Relaxed surfaces of Y4InTe3 (Cmmm)

Miller indices refer to the conventional cell with roughly a = 8.9 Å, b = 12.4 Å, c = 4.3 Å. A slab's termination, or an adsorbate's site, needn't be the most stable one. Unless it was free, the lattice is the bulk crystal's, which may come from another functional.

A (010) slab with H added as an adsorbate (1 H, 4 In, 12 Te and 16 Y atoms), relaxed in r2SCAN with the first 16 atoms held:
33
Lattice="8.7134 0 0 0 8.828 0 0 0 24.7147" pbc="T T F"
Te 0 2.236 6.282
Te 4.357 2.236 6.282
Te 0 6.592 6.282
Te 4.357 6.592 6.282
Y 2.178 0 6.738
Y 6.535 0 6.738
Y 2.178 4.414 6.689
Y 6.535 4.414 6.689
In 2.178 0 9.614
In 6.535 0 9.614
Y 0 2.101 9.614
Y 4.357 2.101 9.614
Te 2.178 4.414 9.614
Te 6.535 4.414 9.614
Y 0 6.727 9.614
Y 4.357 6.727 9.614
Y 2.176 0 12.638
Y 6.537 0 12.638
Te 0 2.203 12.661
Te 4.357 2.203 12.656
Te 0 6.625 12.661
Te 4.357 6.625 12.656
Y 2.171 4.414 12.831
Y 6.543 4.414 12.831
Y 4.357 2.123 15.646
Y 4.357 6.705 15.646
Y 0 2.397 15.657
Y 0 6.431 15.657
Te 2.089 0 15.834
Te 6.624 0 15.834
In 2.359 4.414 15.999
In 6.355 4.414 15.999
H 0 4.413 16.504

A (010) slab with H added as an adsorbate (1 H, 4 In, 12 Te and 16 Y atoms), relaxed in r2SCAN with the first 16 atoms held:
33
Lattice="8.7134 0 0 0 8.828 0 0 0 24.7147" pbc="T T F"
Te 0 2.236 6.282
Te 4.357 2.236 6.282
Te 0 6.592 6.282
Te 4.357 6.592 6.282
Y 2.178 0 6.738
Y 6.535 0 6.738
Y 2.178 4.414 6.689
Y 6.535 4.414 6.689
In 2.178 0 9.614
In 6.535 0 9.614
Y 0 2.101 9.614
Y 4.357 2.101 9.614
Te 2.178 4.414 9.614
Te 6.535 4.414 9.614
Y 0 6.727 9.614
Y 4.357 6.727 9.614
Y 2.178 0.021 12.638
Y 6.535 0.001 12.636
Te 4.369 2.213 12.667
Te 8.701 2.213 12.667
Te 0.009 6.627 12.655
Te 4.347 6.627 12.655
Y 2.178 4.391 12.775
Y 6.535 4.432 12.874
Y 4.481 6.642 15.642
Y 8.589 6.642 15.642
Y 0.114 2.331 15.668
Y 4.244 2.331 15.668
Te 6.536 0.144 15.838
Te 2.178 8.77 15.8
In 6.535 4.411 16.026
In 2.178 4.664 15.984
H 2.172 2.866 16.625

A (010) slab with H added as an adsorbate (1 H, 4 In, 12 Te and 16 Y atoms), relaxed in r2SCAN with the first 16 atoms held:
33
Lattice="8.7134 0 0 0 8.828 0 0 0 24.7147" pbc="T T F"
In 2.178 4.414 6.221
In 6.535 4.414 6.221
Te 2.178 0 6.371
Te 6.535 0 6.371
Y 0 2.256 6.522
Y 4.357 2.256 6.522
Y 0 6.572 6.522
Y 4.357 6.572 6.522
Y 2.178 4.414 9.387
Y 6.535 4.414 9.387
Te 0 2.207 9.501
Te 4.357 2.207 9.501
Te 0 6.621 9.501
Te 4.357 6.621 9.501
Y 2.178 0 9.614
Y 6.535 0 9.614
Te 2.178 4.414 12.539
Te 6.535 4.414 12.487
In 2.178 0 12.589
In 6.535 0 12.559
Y 0.002 2.104 12.64
Y 4.354 2.104 12.64
Y 0.002 6.724 12.64
Y 4.354 6.724 12.64
Y 6.535 0 15.438
Y 2.178 0 15.477
Y 6.535 4.414 15.459
Y 2.178 4.414 15.777
Te 4.387 2.216 15.871
Te 8.683 2.216 15.871
Te 4.387 6.612 15.871
Te 8.683 6.612 15.871
H 2.178 4.414 17.746

A (010) slab (4 In, 12 Te and 16 Y atoms), relaxed in r2SCAN with the first 16 atoms held:
32
Lattice="8.7134 0 0 0 8.828 0 0 0 24.7147" pbc="T T F"
Te 0 2.236 6.282
Te 4.357 2.236 6.282
Te 0 6.592 6.282
Te 4.357 6.592 6.282
Y 2.178 0 6.738
Y 6.535 0 6.738
Y 2.178 4.414 6.689
Y 6.535 4.414 6.689
In 2.178 0 9.614
In 6.535 0 9.614
Y 0 2.101 9.614
Y 4.357 2.101 9.614
Te 2.178 4.414 9.614
Te 6.535 4.414 9.614
Y 0 6.727 9.614
Y 4.357 6.727 9.614
Y 2.178 0 12.646
Y 6.535 0 12.646
Te 0 2.205 12.649
Te 4.357 2.206 12.649
Te 0 6.623 12.649
Te 4.357 6.622 12.649
Y 2.177 4.414 12.909
Y 6.536 4.414 12.909
Y 0 2.257 15.645
Y 4.357 2.256 15.645
Y 0 6.571 15.645
Y 4.357 6.572 15.644
Te 2.178 0 15.84
Te 6.535 0 15.84
In 2.18 4.414 16.026
In 6.533 4.414 16.026

A (201) slab (3 In, 9 Te and 12 Y atoms), relaxed in r2SCAN:
24
Lattice="8.7702 0 0 0.0013 8.7702 0 0 0 21.6499" pbc="T T F"
In 5.502 5.501 7.492
Te 5.51 1.103 7.591
Te 1.104 5.51 7.591
Te 1.091 1.091 7.689
Y 3.355 3.354 7.9
Y 7.619 3.381 7.864
Y 3.382 7.618 7.864
Y 7.612 7.611 7.854
Y 5.426 5.425 10.694
Y 5.418 1.189 10.825
In 3.304 3.303 10.825
Te 7.689 3.303 10.825
Y 1.19 5.417 10.825
Te 3.304 7.688 10.825
Te 7.689 7.688 10.825
Y 1.181 1.181 10.956
Y 3.253 3.252 13.75
Y 7.759 3.225 13.786
Y 3.226 7.758 13.786
Y 7.767 7.766 13.796
Te 5.516 5.515 13.961
Te 5.503 1.096 14.059
Te 1.097 5.503 14.059
In 1.105 1.105 14.158

A (201) slab with H added as an adsorbate (1 H, 3 In, 9 Te and 12 Y atoms), relaxed in r2SCAN with the first 16 atoms held:
25
Lattice="8.7702 0 0 0.0013 8.7702 0 0 0 21.6499" pbc="T T F"
In 5.502 5.501 6.242
Te 5.51 1.103 6.341
Te 1.104 5.51 6.341
Te 1.091 1.091 6.439
Y 7.619 3.381 6.614
Y 3.382 7.618 6.614
Y 7.612 7.611 6.604
Y 3.355 3.354 6.65
Y 5.426 5.425 9.444
Y 5.418 1.189 9.575
In 3.304 3.303 9.575
Te 7.689 3.303 9.575
Y 1.19 5.417 9.575
Te 3.304 7.688 9.575
Te 7.689 7.688 9.575
Y 1.181 1.181 9.706
Y 3.408 3.339 12.486
Y 7.609 3.311 12.51
Y 3.086 7.836 12.537
Y 7.924 7.855 12.548
Te 5.52 5.671 12.717
Te 5.511 1.079 12.815
Te 1.097 5.443 12.772
In 1.129 1.391 12.913
H 1.103 8.361 13.592

A (201) slab with H added as an adsorbate (1 H, 3 In, 9 Te and 12 Y atoms), relaxed in r2SCAN with the first 16 atoms held:
25
Lattice="8.7702 0 0 0.0013 8.7702 0 0 0 21.6499" pbc="T T F"
In 5.502 5.501 6.242
Te 5.51 1.103 6.341
Te 1.104 5.51 6.341
Te 1.091 1.091 6.439
Y 7.619 3.381 6.614
Y 3.382 7.618 6.614
Y 7.612 7.611 6.604
Y 3.355 3.354 6.65
Y 5.426 5.425 9.444
Y 5.418 1.189 9.575
In 3.304 3.303 9.575
Te 7.689 3.303 9.575
Y 1.19 5.417 9.575
Te 3.304 7.688 9.575
Te 7.689 7.688 9.575
Y 1.181 1.181 9.706
Y 3.351 3.355 12.503
Y 7.817 3.391 12.494
Y 3.394 7.815 12.495
Y 7.84 7.844 12.552
Te 5.596 5.596 12.734
Te 5.603 1.208 12.812
Te 1.205 5.607 12.816
In 1.223 1.221 12.932
H 0.163 0.13 14.05
